Relaxed point defects in C15H16Mg12Br24 (P3)

Each is one defect in a periodic cell, named by the atoms that it adds and removes. Nearby atoms may have rearranged, and its site needn't be the most stable one. Unless it was free, the lattice is the bulk crystal's, which may come from another functional.

One Mg vacancy (Br72C45H48Mg35, charge -2), relaxed in r2SCAN+rVV10:
200
Lattice="9.9998 5.7734 0 0 11.5468 0 0 0 30.6063" pbc="T T T"
H 2.874 4.48 0.018
H 4.682 6.019 0.019
H 2.446 6.816 0.019
H 9.112 6.816 0.019
H 6.207 10.254 0.018
H 1.349 11.793 0.018
H 8.016 11.793 0.018
H 5.779 12.59 0.019
H 9.54 16.027 0.018
C 3.333 1.925 1.018
C -0.001 7.698 1.018
C 6.666 7.698 1.018
C 0.95 2.751 1.067
C 5.239 3.575 1.066
C 2.859 4.411 1.123
C 0.475 5.222 1.066
C 7.141 5.222 1.066
C 4.75 6.045 1.124
C 2.389 6.866 1.124
C 9.056 6.866 1.123
C 4.283 8.525 1.067
C 1.906 9.348 1.067
C 8.573 9.348 1.066
C 6.192 10.184 1.123
C 3.808 10.995 1.066
C 1.417 11.819 1.123
C 8.083 11.818 1.123
C 5.722 12.639 1.123
C 7.617 14.298 1.066
C 9.525 15.958 1.123
C 1.916 1.659 1.516
C 3.811 3.285 1.516
C 1.421 4.12 1.542
C 5.72 4.945 1.542
C 0.938 6.604 1.517
C 7.605 6.604 1.516
C 5.249 7.432 1.516
C 2.857 8.256 1.543
C 9.523 8.256 1.543
C 0.478 9.058 1.516
C 7.144 9.058 1.516
C 4.755 9.894 1.542
C 2.387 10.718 1.542
C 9.054 10.718 1.542
C 4.272 12.377 1.516
C 8.583 13.205 1.516
C 6.19 14.029 1.542
C 8.088 15.667 1.542
C 0 0 1.664
C 3.333 5.773 1.664
C 6.666 11.547 1.663
H 1.978 1.702 2.617
H 3.82 3.209 2.617
H 1.384 4.094 2.645
H 5.761 4.923 2.645
H 0.87 6.633 2.617
H 7.536 6.633 2.617
H 5.312 7.476 2.617
H 2.855 8.3 2.645
H 9.522 8.3 2.645
H 0.487 8.982 2.617
H 7.153 8.982 2.616
H 4.718 9.868 2.644
H 2.428 10.696 2.645
H 9.094 10.696 2.645
H 4.203 12.406 2.617
H 8.645 13.249 2.617
H 6.188 14.073 2.645
H 8.051 15.641 2.645
C 0 0 3.201
C 3.333 5.773 3.202
C 6.666 11.547 3.201
H 0.463 0.896 3.612
H 3.88 4.925 3.614
H 2.326 5.722 3.613
H 8.993 5.722 3.612
H 3.796 6.669 3.612
H 0.546 10.698 3.613
H 7.213 10.699 3.613
H 5.659 11.495 3.612
H 7.129 12.443 3.611
Br 2.21 3.825 6.082
Br 5.576 5.768 6.085
Br 2.206 7.711 6.084
Br 8.876 7.706 6.084
Br 5.538 9.594 6.074
Br 2.236 11.541 6.085
Br 8.912 11.539 6.075
Br 5.537 13.488 6.074
Br 8.878 15.376 6.082
Mg 3.331 5.771 7.596
Mg 6.669 7.696 7.632
Mg 3.329 9.624 7.631
Mg 9.994 9.616 7.631
Mg 6.664 11.544 7.583
Mg 3.33 13.464 7.631
Mg 9.995 13.472 7.632
Mg 6.669 15.392 7.63
Mg 9.998 17.318 7.619
Br 7.766 9.639 9.049
Br 4.461 11.545 9.049
Br 7.767 13.454 9.048
Br 1.108 1.919 9.062
Br 4.438 3.854 9.054
Br 1.116 5.772 9.056
Br 7.782 5.771 9.061
Br 4.439 7.69 9.056
Br 1.106 9.627 9.061
Br 8.832 7.794 12.241
Br 2.329 11.547 12.241
Br 8.832 15.299 12.236
Br 2.228 3.862 12.259
Br 5.538 5.771 12.254
Br 2.226 7.684 12.258
Br 5.551 9.619 12.342
Br 8.892 11.548 12.342
Br 5.551 13.477 12.34
Mg 3.224 1.865 13.784
Mg 6.772 3.912 13.786
Mg 3.331 5.775 13.78
Mg 6.772 7.638 13.785
Mg 9.997 9.501 13.784
Mg 3.225 9.686 13.786
Mg 6.665 11.548 13.796
Mg 9.997 13.596 13.788
Br 4.448 3.847 15.238
Br 1.102 5.778 15.236
Br 4.447 7.707 15.235
Br 1.163 2.019 15.333
Br 7.669 5.775 15.332
Br 1.162 9.535 15.333
Br 7.77 9.64 15.324
Br 4.458 11.554 15.323
Br 7.767 13.462 15.322
Br 2.226 3.857 18.512
Br 5.548 5.774 18.513
Br 2.226 7.69 18.513
Br 8.886 7.699 18.502
Br 5.554 9.622 18.509
Br 2.224 11.547 18.502
Br 8.889 11.547 18.509
Br 5.554 13.471 18.51
Br 8.885 15.393 18.502
Mg 0.001 0.002 19.919
Mg 3.329 1.929 19.934
Mg 0.004 3.848 19.934
Mg 6.668 3.855 19.935
Mg 0.003 7.705 19.935
Mg 6.668 7.696 19.935
Mg 3.329 9.624 19.936
Mg 6.667 11.549 19.944
Mg 3.334 5.776 19.954
Br 1.111 1.927 21.475
Br 4.449 3.851 21.483
Br 1.107 5.78 21.483
Br 7.783 5.778 21.474
Br 4.447 7.707 21.485
Br 1.11 9.632 21.474
Br 7.781 9.626 21.475
Br 4.444 11.552 21.475
Br 7.78 13.477 21.477
Br 2.221 3.849 24.755
Br 5.557 5.772 24.762
Br 2.223 7.7 24.758
Br 8.888 7.699 24.759
Br 5.554 9.623 24.758
Br 2.223 11.546 24.761
Br 8.889 11.545 24.762
Br 5.556 13.472 24.758
Br 8.886 15.395 24.757
Mg 0.001 0.004 26.224
Mg 3.335 1.928 26.226
Mg 0.001 3.852 26.232
Mg 6.668 3.852 26.233
Mg 3.334 5.777 26.224
Mg 0.002 7.701 26.226
Mg 6.668 7.701 26.226
Mg 3.334 9.625 26.233
Mg 6.668 11.55 26.225
Br 1.118 1.927 27.735
Br 4.442 3.858 27.736
Br 1.115 5.782 27.737
Br 7.783 5.784 27.739
Br 4.451 7.697 27.735
Br 1.109 9.634 27.736
Br 7.775 9.632 27.738
Br 4.451 11.556 27.738
Br 7.784 13.473 27.735
H 0 7.696 30.517
H 6.667 7.696 30.517
H 3.333 13.47 30.517
H 0.939 2.756 30.568
H 5.252 3.581 30.568
H 0.477 5.207 30.568
H 7.143 5.207 30.568
H 4.273 8.529 30.568
H 1.918 9.354 30.568
H 8.585 9.354 30.568
H 3.81 10.98 30.568
H 7.606 14.302 30.568

One Mg vacancy (Br72C45H48Mg35, charge -1, atomic moments summing to 0.8 μB), relaxed in r2SCAN+rVV10:
200
Lattice="9.9998 5.7734 0 0 11.5468 0 0 0 30.6063" pbc="T T T"
H 2.873 4.478 0.016
H 4.682 6.019 0.017
H 2.445 6.815 0.018
H 9.112 6.815 0.018
H 6.207 10.252 0.016
H 1.349 11.792 0.017
H 8.016 11.792 0.016
H 5.778 12.588 0.017
H 9.54 16.025 0.016
C 0 7.696 1.017
C 6.667 7.696 1.016
C 3.334 13.469 1.017
C 0.952 2.749 1.064
C 5.241 3.573 1.064
C 2.86 4.408 1.121
C 0.476 5.22 1.064
C 7.143 5.22 1.064
C 4.751 6.043 1.122
C 2.39 6.863 1.122
C 9.057 6.863 1.122
C 4.285 8.523 1.064
C 1.908 9.346 1.064
C 8.574 9.346 1.064
C 6.193 10.182 1.12
C 3.809 10.993 1.064
C 1.418 11.816 1.122
C 8.084 11.816 1.121
C 5.724 12.637 1.122
C 7.618 14.296 1.064
C 9.527 15.955 1.121
C 1.917 1.662 1.519
C 3.812 3.288 1.519
C 1.422 4.123 1.544
C 5.721 4.948 1.545
C 0.939 6.607 1.519
C 7.606 6.607 1.519
C 5.25 7.435 1.519
C 2.858 8.259 1.545
C 9.524 8.259 1.545
C 0.478 9.061 1.519
C 7.145 9.061 1.519
C 4.755 9.896 1.544
C 2.388 10.721 1.545
C 9.054 10.721 1.544
C 4.272 12.38 1.519
C 8.583 13.208 1.518
C 6.191 14.032 1.544
C 8.088 15.67 1.544
C 0 0.003 1.667
C 3.333 5.777 1.667
C 6.667 11.55 1.666
H 1.977 1.703 2.619
H 3.819 3.211 2.619
H 1.385 4.096 2.646
H 5.761 4.925 2.647
H 0.87 6.635 2.619
H 7.537 6.635 2.619
H 5.31 7.477 2.619
H 2.854 8.301 2.647
H 9.521 8.301 2.647
H 0.486 8.984 2.619
H 7.153 8.984 2.618
H 4.718 9.87 2.646
H 2.428 10.699 2.646
H 9.094 10.699 2.646
H 4.204 12.408 2.619
H 8.644 13.25 2.619
H 6.188 14.074 2.647
H 8.051 15.643 2.646
C 0 0.002 3.203
C 3.333 5.775 3.204
C 6.667 11.549 3.203
H 0.459 0.901 3.611
H 3.883 4.927 3.612
H 2.326 5.721 3.612
H 8.992 5.721 3.612
H 3.792 6.675 3.611
H 0.55 10.701 3.612
H 7.217 10.701 3.611
H 5.659 11.494 3.612
H 7.125 12.448 3.611
Br 2.21 3.825 6.071
Br 5.573 5.767 6.075
Br 2.207 7.709 6.074
Br 8.875 7.707 6.074
Br 5.54 9.595 6.066
Br 2.235 11.54 6.075
Br 8.911 11.542 6.067
Br 5.538 13.488 6.067
Br 8.878 15.376 6.073
Mg 3.331 5.772 7.582
Mg 9.997 5.772 7.597
Mg 6.667 7.696 7.615
Mg 3.33 9.622 7.612
Mg 9.996 9.617 7.612
Mg 6.665 11.544 7.572
Mg 3.33 13.465 7.612
Mg 9.997 13.471 7.612
Mg 6.667 15.394 7.61
Br 1.109 1.919 9.047
Br 4.438 3.855 9.041
Br 1.117 5.772 9.044
Br 7.782 5.771 9.049
Br 4.44 7.691 9.045
Br 1.106 9.627 9.049
Br 7.768 9.639 9.039
Br 4.459 11.546 9.039
Br 7.772 13.461 9.041
Br 8.833 7.792 12.235
Br 2.325 11.547 12.242
Br 2.228 3.856 12.257
Br 5.541 5.762 12.259
Br 2.221 7.679 12.261
Br 5.548 9.62 12.323
Br 8.894 11.571 12.323
Br 5.57 13.486 12.316
Br 8.859 15.347 12.287
Mg 6.733 3.898 13.801
Mg 3.333 5.776 13.771
Mg 6.745 7.658 13.769
Mg 0.011 7.782 13.809
Mg 9.987 9.534 13.757
Mg 3.254 9.666 13.781
Mg 6.666 11.546 13.789
Mg 3.261 13.42 13.762
Br 4.43 3.839 15.24
Br 1.106 5.753 15.239
Br 4.451 7.699 15.234
Br 1.138 1.973 15.277
Br 7.676 5.778 15.305
Br 1.168 9.533 15.314
Br 7.774 9.639 15.296
Br 4.456 11.556 15.298
Br 7.769 13.465 15.307
Br 2.222 3.851 18.516
Br 5.55 5.773 18.516
Br 2.224 7.692 18.518
Br 8.888 7.698 18.509
Br 5.554 9.621 18.515
Br 2.222 11.547 18.509
Br 8.889 11.546 18.515
Br 5.554 13.471 18.516
Br 8.887 15.395 18.509
Mg 0 0.002 19.946
Mg 3.331 1.926 19.958
Mg 0.001 3.848 19.957
Mg 6.669 3.854 19.956
Mg 3.334 5.776 19.966
Mg 0.002 7.703 19.955
Mg 6.668 7.698 19.955
Mg 3.331 9.624 19.955
Mg 6.667 11.549 19.96
Br 1.111 1.926 21.485
Br 4.448 3.853 21.49
Br 1.109 5.778 21.489
Br 7.781 5.779 21.484
Br 4.448 7.705 21.491
Br 1.112 9.629 21.483
Br 7.78 9.627 21.485
Br 4.445 11.552 21.484
Br 7.78 13.476 21.485
Br 2.218 3.848 24.767
Br 5.556 5.772 24.772
Br 2.221 7.7 24.767
Br 8.887 7.702 24.768
Br 5.552 9.622 24.767
Br 2.222 11.546 24.773
Br 8.888 11.544 24.772
Br 5.554 13.472 24.767
Br 8.884 15.394 24.767
Mg 3.333 1.928 26.234
Mg 6.665 3.851 26.24
Mg 3.332 5.777 26.23
Mg 9.999 5.777 26.23
Mg 0 7.701 26.233
Mg 6.666 7.701 26.234
Mg 3.332 9.624 26.24
Mg 9.998 9.624 26.24
Mg 6.665 11.55 26.231
Br 1.112 1.926 27.749
Br 4.439 3.86 27.747
Br 1.114 5.782 27.747
Br 7.782 5.784 27.748
Br 4.446 7.699 27.749
Br 1.105 9.633 27.748
Br 7.772 9.633 27.749
Br 4.448 11.557 27.748
Br 7.78 13.472 27.749
H 0.001 7.696 30.516
H 6.667 7.695 30.516
H 3.334 13.469 30.516
H 0.94 2.754 30.566
H 5.252 3.579 30.566
H 0.477 5.207 30.566
H 7.144 5.207 30.566
H 4.273 8.528 30.566
H 1.918 9.352 30.566
H 8.585 9.352 30.566
H 3.81 10.98 30.566
H 7.606 14.301 30.566

One C vacancy (Br72C44H48Mg36, charge +2), loosely relaxed in r2SCAN+rVV10:
200
Lattice="9.9998 5.7734 0 0 11.5468 0 0 0 30.6063" pbc="T T T"
H 8.037 11.796 -0.002
H 9.547 16.097 0.031
H 9.133 6.754 0.05
C 3.339 1.93 0.941
C 0.944 2.753 1.029
C 5.242 3.574 1.016
C 0.472 5.226 1.043
C 7.128 5.223 1.044
C 0.003 7.71 1.004
C 6.673 7.706 0.996
C 4.3 8.519 1.026
C 1.895 9.376 1.01
C 3.808 11.011 0.992
C 7.626 14.296 1.035
C 2.853 4.415 1.073
C 4.746 6.044 1.083
C 2.378 6.869 1.083
C 9.078 6.859 1.143
C 8.578 9.346 1.065
C 6.21 10.197 1.088
C 8.093 11.822 1.101
H 1.6 12.231 1.149
C 5.735 12.64 1.072
C 9.552 15.977 1.123
C 1.946 1.714 1.467
C 3.815 3.296 1.47
C 1.425 4.132 1.518
C 5.701 4.941 1.517
C 0.94 6.611 1.502
C 7.556 6.594 1.53
C 5.255 7.42 1.496
C 2.899 8.238 1.529
C 0.489 9.067 1.523
C 7.147 9.059 1.514
C 4.792 9.859 1.529
C 9.059 10.724 1.538
C 4.282 12.39 1.466
C 8.587 13.212 1.506
C 6.188 14.036 1.509
C 8.043 15.67 1.547
C 3.335 5.779 1.636
C 9.531 8.262 1.564
C 2.582 10.523 1.568
C 6.674 11.556 1.638
C 9.706 5.718 1.803
H 1.998 1.678 2.566
H 3.817 3.211 2.569
H 1.4 4.099 2.618
H 5.732 4.914 2.618
H 0.883 6.636 2.601
H 7.491 6.626 2.628
H 5.305 7.461 2.595
H 2.887 8.278 2.628
H 0.523 8.988 2.619
H 7.138 8.989 2.613
H 4.753 9.848 2.626
H 9.1 10.711 2.639
H 2.416 10.75 2.622
H 4.202 12.413 2.562
H 8.639 13.252 2.606
H 6.175 14.072 2.61
H 8.011 15.634 2.645
H 9.547 8.315 2.663
C 3.33 5.77 3.171
C 6.659 11.559 3.174
C 9.978 5.762 3.25
H 0.467 0.906 3.573
H 3.869 4.914 3.577
H 2.324 5.721 3.58
H 3.8 6.657 3.593
H 0.525 10.674 3.625
H 7.21 10.718 3.593
H 5.651 11.502 3.582
H 7.11 12.46 3.586
H 9.015 5.76 3.78
Br 2.201 3.824 6.004
Br 5.569 5.766 6.006
Br 2.195 7.713 6
Br 8.862 7.712 6.002
Br 5.531 9.591 5.996
Br 2.226 11.542 5.983
Br 8.904 11.539 6.007
Br 5.53 13.489 6.003
Br 8.861 15.37 5.998
Mg 3.325 5.77 7.531
Mg 9.985 5.772 7.541
Mg 6.657 11.546 7.523
Mg 3.327 1.932 7.555
Mg 6.646 3.844 7.564
Mg 6.648 7.693 7.563
Mg 3.325 9.612 7.55
Mg 9.994 9.63 7.562
Mg 9.991 13.458 7.562
Br 1.098 1.913 8.986
Br 4.427 3.859 8.998
Br 1.117 5.773 8.999
Br 7.775 5.768 8.993
Br 4.425 7.689 8.994
Br 1.095 9.632 8.983
Br 7.759 9.63 8.984
Br 4.436 11.543 8.977
Br 7.763 13.463 8.989
Br 2.221 3.845 12.267
Br 5.555 5.771 12.267
Br 2.221 7.695 12.269
Br 8.888 7.696 12.267
Br 5.555 9.619 12.267
Br 2.221 11.545 12.267
Br 8.887 11.545 12.267
Br 5.556 13.469 12.266
Br 8.887 15.392 12.266
Mg 0 0 13.774
Mg 3.334 1.924 13.775
Mg 0 3.849 13.775
Mg 6.667 3.849 13.775
Mg 3.333 5.773 13.774
Mg 0 7.698 13.775
Mg 6.667 7.698 13.775
Mg 3.333 9.623 13.775
Mg 6.667 11.546 13.774
Br 1.112 1.925 15.251
Br 4.445 3.851 15.251
Br 1.112 5.775 15.252
Br 7.778 5.774 15.25
Br 4.446 7.699 15.251
Br 1.112 9.625 15.251
Br 7.779 9.624 15.251
Br 4.446 11.549 15.251
Br 7.778 13.472 15.251
Br 2.218 3.839 18.542
Br 5.551 5.763 18.542
Br 2.218 7.688 18.541
Br 8.884 7.687 18.541
Br 5.55 9.612 18.542
Br 2.217 11.537 18.544
Br 8.885 11.537 18.543
Br 5.551 13.46 18.542
Br 8.883 15.385 18.541
Mg 3.331 5.769 20.015
Mg 6.664 7.693 20.015
Mg 3.331 9.617 20.015
Mg 9.998 9.617 20.015
Mg 6.665 11.542 20.016
Mg 3.331 13.467 20.015
Mg 9.998 13.467 20.015
Mg 6.664 15.391 20.015
Mg 9.997 17.315 20.015
Br 1.111 1.925 21.529
Br 4.445 3.851 21.526
Br 1.111 5.774 21.527
Br 7.778 5.774 21.526
Br 4.445 7.699 21.528
Br 1.112 9.623 21.525
Br 7.778 9.624 21.526
Br 4.445 11.548 21.525
Br 7.778 13.473 21.529
Br 2.214 3.838 24.824
Br 5.558 5.768 24.832
Br 2.221 7.698 24.829
Br 8.887 7.692 24.829
Br 5.552 9.617 24.827
Br 2.22 11.538 24.834
Br 8.888 11.537 24.825
Br 5.553 13.461 24.827
Br 8.887 15.391 24.833
Mg 3.33 1.921 26.263
Mg 3.329 5.767 26.257
Mg 9.998 5.773 26.264
Mg 6.667 7.697 26.264
Mg 3.335 9.616 26.264
Mg 9.998 9.617 26.27
Mg 6.669 11.541 26.261
Mg 9.997 13.461 26.262
Mg 6.662 15.387 26.266
Br 1.111 1.913 27.823
Br 4.437 3.85 27.804
Br 1.114 5.773 27.809
Br 7.781 5.775 27.826
Br 4.446 7.693 27.813
Br 1.108 9.621 27.829
Br 7.773 9.624 27.815
Br 4.446 11.544 27.821
Br 7.777 13.465 27.809
H 3.34 1.943 30.445
H 0.911 2.767 30.536
H 5.258 3.585 30.52
H 0.466 5.216 30.547
H 7.141 5.215 30.549
H 0.004 7.722 30.506
H 6.689 7.696 30.499
H 4.293 8.518 30.531
H 1.937 9.364 30.521
H 3.816 10.93 30.505
H 7.628 14.312 30.54
H 2.862 4.49 30.578
H 4.683 6.022 30.588
H 2.43 6.833 30.588
H 8.595 9.34 30.569
H 6.223 10.249 30.593
H 5.797 12.591 30.578

One C vacancy (Br72C44H48Mg36, charge +1, atomic moments summing to 0.6 μB), loosely relaxed in r2SCAN+rVV10:
200
Lattice="9.9998 5.7734 0 0 11.5468 0 0 0 30.6063" pbc="T T T"
H 9.184 6.731 0.04
H 2.434 6.831 0.001
H 8.026 11.795 0.009
H 9.578 16.067 0.064
C 3.368 1.952 0.902
H 1.597 12.319 0.857
C 0.953 2.794 0.967
C 5.255 3.58 1.022
C 0.476 5.234 1.048
C 7.148 5.218 1.041
C 0.004 7.7 1.032
C 6.68 7.701 0.987
C 4.291 8.52 1.047
C 7.625 14.285 1.05
C 2.868 4.423 1.066
C 4.758 6.046 1.087
C 9.107 6.847 1.133
C 2.389 6.86 1.105
C 1.9 9.345 1.098
C 8.582 9.34 1.055
C 6.202 10.185 1.1
C 3.785 11.003 1.063
C 8.089 11.812 1.113
C 5.726 12.632 1.09
C 9.552 15.952 1.159
C 1.938 1.713 1.315
C 3.822 3.296 1.45
C 1.432 4.135 1.493
C 5.722 4.945 1.513
C 0.943 6.602 1.517
C 7.592 6.595 1.503
C 5.26 7.425 1.49
C 9.556 8.258 1.523
C 7.153 9.054 1.504
C 4.773 9.877 1.535
C 9.061 10.714 1.535
C 4.264 12.394 1.474
C 8.584 13.197 1.519
C 6.188 14.027 1.514
C 8.059 15.654 1.548
C 3.343 5.77 1.633
C 2.879 8.225 1.55
C 0.481 9.043 1.567
C 2.498 10.562 1.647
C 6.667 11.545 1.647
C 9.77 5.703 1.809
H 1.941 1.584 2.403
H 3.807 3.194 2.549
H 1.406 4.076 2.595
H 5.755 4.924 2.615
H 0.883 6.622 2.619
H 7.521 6.634 2.603
H 5.322 7.466 2.591
H 9.602 8.318 2.624
H 7.15 8.977 2.605
H 4.747 9.852 2.636
H 9.104 10.694 2.638
H 4.171 12.471 2.57
H 8.629 13.24 2.621
H 6.172 14.073 2.616
H 2.889 8.252 2.652
H 0.488 8.958 2.665
H 2.344 10.783 2.702
H 8.009 15.632 2.65
C 3.348 5.749 3.172
C 6.652 11.548 3.184
C 9.977 5.765 3.273
H 0.557 0.863 3.581
H 3.868 4.878 3.569
H 2.339 5.727 3.585
H 3.838 6.627 3.594
H 7.196 10.7 3.601
H 5.639 11.504 3.586
H 7.108 12.448 3.597
H 0.432 10.641 3.685
H 9.003 5.882 3.768
Br 2.19 3.829 6.047
Br 2.187 7.716 6.044
Br 5.523 9.601 6.047
Br 2.218 11.546 6.049
Br 5.521 13.489 6.05
Br 5.558 5.772 6.051
Br 8.856 7.717 6.058
Br 8.889 11.546 6.053
Br 8.854 15.375 6.057
Mg 3.314 5.773 7.539
Mg 6.645 11.548 7.542
Mg 3.316 1.931 7.574
Mg 6.64 3.847 7.58
Mg 9.978 5.775 7.564
Mg 6.641 7.7 7.579
Mg 3.316 9.618 7.573
Mg 9.983 9.631 7.578
Mg 9.981 13.466 7.578
Br 1.089 1.922 9.029
Br 4.418 3.862 9.031
Br 1.108 5.777 9.032
Br 7.765 5.776 9.033
Br 4.418 7.69 9.028
Br 1.09 9.631 9.028
Br 7.754 9.634 9.028
Br 4.431 11.548 9.025
Br 7.753 13.465 9.029
Br 2.221 3.847 12.286
Br 5.554 5.772 12.286
Br 2.221 7.697 12.285
Br 8.887 7.696 12.285
Br 5.554 9.619 12.285
Br 2.221 11.545 12.285
Br 8.888 11.545 12.286
Br 5.554 13.47 12.285
Br 8.887 15.394 12.286
Mg -0.001 0 13.783
Mg 3.333 1.924 13.783
Mg 0 3.849 13.783
Mg 6.666 3.849 13.783
Mg 3.333 5.773 13.783
Mg 0 7.698 13.783
Mg 6.666 7.698 13.783
Mg 3.333 9.622 13.783
Mg 6.666 11.546 13.782
Br 1.111 1.926 15.264
Br 4.445 3.85 15.264
Br 1.112 5.775 15.264
Br 7.778 5.775 15.264
Br 4.444 7.699 15.264
Br 1.111 9.624 15.264
Br 7.778 9.624 15.264
Br 4.445 11.548 15.264
Br 7.778 13.473 15.264
Br 2.218 3.837 18.532
Br 5.551 5.761 18.532
Br 2.218 7.686 18.532
Br 8.885 7.686 18.532
Br 5.551 9.61 18.532
Br 2.217 11.535 18.531
Br 8.884 11.535 18.532
Br 5.551 13.459 18.532
Br 8.883 15.384 18.532
Mg 3.33 5.765 20.012
Mg 6.664 7.689 20.012
Mg 3.33 9.614 20.012
Mg 9.997 9.614 20.013
Mg 6.664 11.539 20.013
Mg 3.33 13.463 20.012
Mg 9.997 13.463 20.012
Mg 6.663 15.387 20.012
Mg 9.997 17.312 20.012
Br 1.11 1.92 21.512
Br 4.443 3.845 21.511
Br 1.11 5.77 21.512
Br 7.777 5.769 21.512
Br 4.444 7.694 21.512
Br 1.11 9.618 21.511
Br 7.777 9.618 21.512
Br 4.443 11.543 21.511
Br 7.777 13.468 21.512
Br 2.22 3.843 24.781
Br 5.56 5.77 24.78
Br 2.222 7.699 24.783
Br 8.891 7.695 24.782
Br 5.555 9.62 24.78
Br 2.226 11.54 24.785
Br 8.891 11.541 24.781
Br 5.556 13.468 24.78
Br 8.89 15.392 24.786
Mg 0.002 3.846 26.249
Mg 3.335 5.77 26.237
Mg 0.001 7.692 26.244
Mg 6.669 7.699 26.239
Mg 3.338 9.619 26.247
Mg 0.004 11.545 26.239
Mg 6.67 11.545 26.24
Mg 3.336 13.469 26.243
Mg 6.666 15.392 26.245
Br 1.116 1.912 27.763
Br 4.443 3.851 27.757
Br 1.119 5.775 27.76
Br 7.786 5.778 27.764
Br 4.45 7.693 27.76
Br 1.112 9.622 27.771
Br 7.777 9.623 27.761
Br 4.453 11.547 27.765
Br 7.78 13.468 27.761
H 3.449 13.509 30.407
H 0.873 2.866 30.475
H 5.282 3.594 30.525
H 7.16 5.201 30.545
H 0.011 7.726 30.533
H 6.687 7.702 30.489
H 4.266 8.53 30.55
H 2.88 4.514 30.57
H 0.465 5.243 30.55
H 4.689 6.026 30.589
H 1.922 9.379 30.603
H 8.588 9.351 30.558
H 6.212 10.254 30.603
H 3.739 10.942 30.57
H 5.79 12.581 30.594
H 7.63 14.299 30.553
